Relaxed point defects in InYS2 (R-3m)

Each is one defect in a periodic cell, named by the atoms that it adds and removes. Nearby atoms may have rearranged, and its site needn't be the most stable one. Unless it was free, the lattice is the bulk crystal's, which may come from another functional.

One In vacancy (In15S32Y16), relaxed in r2SCAN+rVV10:
63
Lattice="7.9188 -4.5719 -7.4543 0 9.1439 -7.4543 15.8376 9.1439 -7.4543" pbc="T T T"
S 19.779 11.419 -20.185
Y 21.786 12.578 -18.731
S 17.824 10.291 -17.125
S 21.778 10.326 -17.147
S 19.832 13.698 -17.147
In 13.862 8.003 -14.825
In 17.813 8.003 -14.825
In 15.838 11.425 -14.825
S 7.919 2.238 -12.762
S 5.898 5.739 -12.762
S 9.94 5.739 -12.762
S 11.897 2.275 -12.731
S 15.838 2.294 -12.692
S 13.891 5.736 -12.67
S 17.784 5.736 -12.67
S 7.919 9.165 -12.731
S 11.913 9.162 -12.67
S 13.86 12.534 -12.67
S 9.905 12.569 -12.692
S 15.838 9.144 -12.612
Y 9.889 3.434 -11.277
Y 7.919 6.847 -11.277
Y 13.856 3.432 -11.181
Y 17.819 3.432 -11.181
Y 11.878 6.858 -11.181
Y 9.901 10.283 -11.181
Y 11.882 13.716 -11.181
Y 15.838 6.869 -11.086
Y 13.867 10.281 -11.086
S 7.919 4.572 -9.751
S 13.851 1.147 -9.671
S 9.897 1.182 -9.693
S 11.844 4.554 -9.693
S 5.972 7.98 -9.693
S 9.866 7.98 -9.693
S 7.919 11.422 -9.671
S 15.838 4.551 -9.632
S 13.816 7.977 -9.601
S 17.859 7.977 -9.601
S 11.86 11.44 -9.632
S 15.838 11.478 -9.601
In 5.977 -1.209 -7.454
In 9.86 -1.209 -7.454
In 3.959 2.286 -7.454
In 7.919 2.291 -7.538
In 11.878 2.286 -7.454
In 5.943 5.713 -7.538
In 9.894 5.713 -7.538
In 1.942 5.781 -7.454
In 13.896 5.781 -7.454
In 3.883 9.144 -7.454
In 7.919 9.144 -7.454
In 11.954 9.144 -7.454
S 3.925 0.018 -5.216
S 1.978 3.39 -5.216
S 5.932 3.425 -5.238
Y 3.959 -2.286 -3.727
Y 5.937 1.139 -3.727
Y 0 4.572 -3.727
Y 3.955 4.572 -3.727
Y 7.919 4.572 -3.727
Y 1.97 1.137 -3.631
S 3.978 2.297 -2.178
